Relaxed structures: R-3m CuRhO2(01-12) on I-4 ZnAl2Te4(100)

4 cells of CuRhO2(01-12) on 1 of ZnAl2Te4(100), with [2-1-10] along [010]; the film is strained by −0.7% and −2.2% in the plane and +1.5% along its normal. The learned potential PET-MAD placed the film on the substrate, for up to three pairs of terminations. DFT then relaxed up to 6 Å on each side of the interface, with the rest of the substrate held and the rest of the film rigid, and the same atoms of each slab alone.

The interface (12 Al, 36 Cu, 72 O, 36 Rh, 24 Te and 6 Zn atoms), relaxed in r2SCAN+rVV10:
186
Lattice="6.006 0 0 0 11.8358 0 0 0 56" pbc="T T F"
Te 4.556 7.337 7.411
Te 1.445 10.41 7.495
Al 5.968 8.815 8.916
Zn 3.402 6.426 9.439
Al 2.594 11.357 9.508
Te 1.428 1.603 10.517
Te 4.589 4.353 10.547
Te 1.482 7.556 10.747
Te 4.514 10.209 10.738
Al 3.015 2.972 12.148
Al 0.005 5.905 12.142
Zn 6.002 0.029 12.156
Te 4.437 7.488 13.556
Te 1.59 10.266 13.577
Te 4.572 1.57 13.733
Te 1.413 4.348 13.712
Al 3.003 0 15.146
Zn 3.003 5.918 15.146
Al 0 8.877 15.146
Te 1.434 1.57 16.559
Te 4.593 4.348 16.58
Te 1.569 7.488 16.736
Te 4.416 10.266 16.715
Zn 0 0 18.149
Al 3.003 2.959 18.149
Al 0 5.918 18.149
Te 4.437 7.488 19.562
Te 1.59 10.266 19.583
Te 4.572 1.57 19.739
Te 1.413 4.348 19.718
Al 0.057 8.801 21.084
Al 2.958 0.036 21.193
Zn 2.999 5.94 21.197
Te 1.673 7.621 22.631
Te 4.367 10.111 22.615
Te 1.497 1.671 22.824
Te 4.319 4.064 22.841
Zn 5.844 0.065 23.743
Al 2.491 3.56 24.727
Al 5.192 4.515 25.237
Te 1.314 5.906 25.205
Te 3.959 0.144 25.481
O 2.496 3.125 26.473
O 5.575 3.203 26.478
O 2.553 9.076 27.013
O 5.543 9.07 26.997
Cu 5.515 1.485 27.288
Rh 1.053 4.443 27.333
Rh 4.033 4.402 27.259
Cu 2.522 1.476 27.393
Rh 4.05 10.33 27.441
Rh 1.04 10.252 27.478
Cu 2.59 7.396 27.698
Cu 5.489 7.393 27.696
O 2.564 5.574 28.074
O 5.517 5.567 28.072
O 2.528 11.586 28.094
O 5.562 11.608 28.075
O 1.032 9.814 29.427
O 1.024 3.817 29.49
O 4.041 9.772 29.458
O 4.023 3.818 29.551
Cu 1.024 8.033 29.928
Rh 2.531 5.058 30.034
Rh 5.527 5.055 30.034
Cu 4.039 8.034 30.011
Rh 2.537 11.021 30.037
Rh 5.537 11.031 30.029
Cu 1.039 2.143 30.119
Cu 4.017 2.147 30.173
O 1.035 0.41 30.636
O 4.033 0.398 30.64
O 1.024 6.331 30.61
O 4.03 6.314 30.624
O 2.53 4.597 32.025
O 5.532 4.597 32.025
O 2.53 10.515 32.025
O 5.532 10.515 32.025
Cu 2.527 2.878 32.607
Cu 5.53 2.878 32.607
Rh 1.028 5.839 32.61
Rh 4.031 5.839 32.61
Cu 2.527 8.796 32.607
Cu 5.53 8.796 32.607
Rh 1.028 11.757 32.61
Rh 4.031 11.757 32.61
O 2.528 1.161 33.195
O 5.531 1.161 33.195
O 2.528 7.079 33.195
O 5.531 7.079 33.195
O 1.028 5.383 34.603
O 4.031 5.383 34.603
O 1.028 11.3 34.603
O 4.031 11.3 34.603
Rh 2.529 0.707 35.189
Rh 5.532 0.707 35.189
Cu 1.026 3.664 35.185
Cu 4.029 3.664 35.185
Rh 2.529 6.624 35.189
Rh 5.532 6.624 35.189
Cu 1.026 9.582 35.185
Cu 4.029 9.582 35.185
O 1.026 1.947 35.773
O 4.029 1.947 35.773
O 1.026 7.865 35.773
O 4.029 7.865 35.773
O 2.53 0.25 37.182
O 5.532 0.25 37.182
O 2.53 6.168 37.182
O 5.532 6.168 37.182
Rh 1.028 1.492 37.767
Rh 4.031 1.492 37.767
Cu 2.527 4.449 37.764
Cu 5.53 4.449 37.764
Rh 1.028 7.41 37.767
Rh 4.031 7.41 37.767
Cu 2.527 10.367 37.764
Cu 5.53 10.367 37.764
O 2.528 2.733 38.352
O 5.531 2.733 38.352
O 2.528 8.65 38.352
O 5.531 8.65 38.352
O 1.028 1.036 39.761
O 4.031 1.036 39.761
O 1.028 6.954 39.761
O 4.031 6.954 39.761
Rh 2.529 2.278 40.346
Rh 5.532 2.278 40.346
Cu 1.026 5.235 40.343
Cu 4.029 5.235 40.343
Rh 2.529 8.196 40.346
Rh 5.532 8.196 40.346
Cu 1.026 11.153 40.343
Cu 4.029 11.153 40.343
O 1.026 3.518 40.931
O 4.029 3.518 40.931
O 1.026 9.436 40.931
O 4.029 9.436 40.931
O 2.53 1.822 42.34
O 5.532 1.822 42.34
O 2.53 7.74 42.34
O 5.532 7.74 42.34
Cu 2.527 0.103 42.922
Cu 5.53 0.103 42.922
Rh 1.028 3.064 42.925
Rh 4.031 3.064 42.925
Cu 2.527 6.021 42.922
Cu 5.53 6.021 42.922
Rh 1.028 8.982 42.925
Rh 4.031 8.982 42.925
O 2.528 4.304 43.51
O 5.531 4.304 43.51
O 2.528 10.222 43.51
O 5.531 10.222 43.51
O 1.028 2.614 44.926
O 4.03 2.614 44.926
O 1.028 8.532 44.926
O 4.03 8.532 44.926
Rh 2.528 3.847 45.512
Rh 5.531 3.847 45.512
Rh 2.528 9.765 45.512
Rh 5.531 9.765 45.512
Cu 1.028 0.917 45.608
Cu 4.031 0.917 45.608
Cu 1.028 6.835 45.608
Cu 4.031 6.835 45.608
O 1.027 5.073 46.114
O 4.03 5.073 46.114
O 1.027 10.991 46.114
O 4.03 10.991 46.114
O 2.523 3.373 47.494
O 5.526 3.373 47.494
O 2.523 9.291 47.494
O 5.526 9.291 47.494
Cu 2.521 1.596 47.88
Cu 5.524 1.596 47.88
Cu 2.521 7.514 47.88
Cu 5.524 7.514 47.88
Rh 1.022 4.682 48.074
Rh 4.025 4.682 48.074
Rh 1.022 10.6 48.074
Rh 4.025 10.6 48.074
O 2.523 5.863 48.597
O 5.526 5.863 48.597
O 2.523 11.781 48.597
O 5.526 11.781 48.597

The strained slab of R-3m CuRhO2(01-12) alone (36 Cu, 72 O and 36 Rh atoms), relaxed in r2SCAN+rVV10:
144
Lattice="6.006 0 0 0 11.8358 0 0 0 35.84" pbc="T T F"
O 2.52 3.062 7.127
O 5.523 3.062 7.127
O 2.52 8.98 7.127
O 5.523 8.98 7.127
Rh 1.018 4.246 7.623
Rh 4.021 4.246 7.623
Rh 1.018 10.164 7.623
Rh 4.021 10.164 7.623
Cu 2.519 1.405 7.817
Cu 5.522 1.405 7.817
Cu 2.519 7.323 7.817
Cu 5.522 7.323 7.817
O 2.52 5.55 8.202
O 5.523 5.55 8.202
O 2.52 11.468 8.202
O 5.523 11.468 8.202
O 1.019 3.848 9.58
O 4.022 3.848 9.58
O 1.019 9.765 9.58
O 4.022 9.765 9.58
Cu 1.019 2.079 10.062
Cu 4.022 2.079 10.062
Cu 1.019 7.997 10.062
Cu 4.022 7.997 10.062
Rh 2.521 5.074 10.174
Rh 5.524 5.074 10.174
Rh 2.521 10.992 10.174
Rh 5.524 10.992 10.174
O 1.019 0.389 10.764
O 4.022 0.389 10.764
O 1.019 6.307 10.764
O 4.022 6.307 10.764
O 2.522 4.612 12.177
O 5.525 4.612 12.177
O 2.522 10.529 12.177
O 5.525 10.529 12.177
Cu 2.52 2.893 12.758
Cu 5.523 2.893 12.758
Rh 1.02 5.854 12.762
Rh 4.023 5.854 12.762
Cu 2.52 8.81 12.758
Cu 5.523 8.81 12.758
Rh 1.02 11.771 12.762
Rh 4.023 11.771 12.762
O 2.52 1.176 13.346
O 5.523 1.176 13.346
O 2.52 7.094 13.346
O 5.523 7.094 13.346
O 1.02 5.397 14.755
O 4.023 5.397 14.755
O 1.02 11.315 14.755
O 4.023 11.315 14.755
Rh 2.521 0.721 15.34
Rh 5.524 0.721 15.34
Cu 1.018 3.678 15.337
Cu 4.021 3.678 15.337
Rh 2.521 6.639 15.34
Rh 5.524 6.639 15.34
Cu 1.018 9.596 15.337
Cu 4.021 9.596 15.337
O 1.019 1.962 15.925
O 4.022 1.962 15.925
O 1.019 7.879 15.925
O 4.022 7.879 15.925
O 2.522 0.265 17.334
O 5.525 0.265 17.334
O 2.522 6.183 17.334
O 5.525 6.183 17.334
Rh 1.02 1.507 17.919
Rh 4.023 1.507 17.919
Cu 2.52 4.464 17.916
Cu 5.523 4.464 17.916
Rh 1.02 7.425 17.919
Rh 4.023 7.425 17.919
Cu 2.52 10.382 17.916
Cu 5.523 10.382 17.916
O 2.52 2.747 18.504
O 5.523 2.747 18.504
O 2.52 8.665 18.504
O 5.523 8.665 18.504
O 1.02 1.051 19.913
O 4.023 1.051 19.913
O 1.02 6.969 19.913
O 4.023 6.969 19.913
Rh 2.521 2.293 20.498
Rh 5.524 2.293 20.498
Cu 1.018 5.25 20.495
Cu 4.021 5.25 20.495
Rh 2.521 8.211 20.498
Rh 5.524 8.211 20.498
Cu 1.018 11.168 20.495
Cu 4.021 11.168 20.495
O 1.019 3.533 21.083
O 4.022 3.533 21.083
O 1.019 9.451 21.083
O 4.022 9.451 21.083
O 2.522 1.836 22.491
O 5.525 1.836 22.491
O 2.522 7.754 22.491
O 5.525 7.754 22.491
Cu 2.52 0.118 23.073
Cu 5.523 0.118 23.073
Rh 1.02 3.079 23.077
Rh 4.023 3.079 23.077
Cu 2.52 6.035 23.073
Cu 5.523 6.035 23.073
Rh 1.02 8.996 23.077
Rh 4.023 8.996 23.077
O 2.52 4.319 23.661
O 5.523 4.319 23.661
O 2.52 10.237 23.661
O 5.523 10.237 23.661
O 1.02 2.629 25.078
O 4.023 2.629 25.078
O 1.02 8.546 25.078
O 4.023 8.546 25.078
Rh 2.52 3.862 25.664
Rh 5.523 3.862 25.664
Rh 2.52 9.78 25.664
Rh 5.523 9.78 25.664
Cu 1.02 0.932 25.76
Cu 4.023 0.932 25.76
Cu 1.02 6.85 25.76
Cu 4.023 6.85 25.76
O 1.019 5.088 26.265
O 4.022 5.088 26.265
O 1.019 11.005 26.265
O 4.022 11.005 26.265
O 2.515 3.388 27.646
O 5.518 3.388 27.646
O 2.515 9.306 27.646
O 5.518 9.306 27.646
Cu 2.513 1.611 28.032
Cu 5.516 1.611 28.032
Cu 2.513 7.528 28.032
Cu 5.516 7.528 28.032
Rh 1.014 4.697 28.226
Rh 4.017 4.697 28.226
Rh 1.014 10.614 28.226
Rh 4.017 10.614 28.226
O 2.515 5.878 28.748
O 5.518 5.878 28.748
O 2.515 11.796 28.748
O 5.518 11.796 28.748
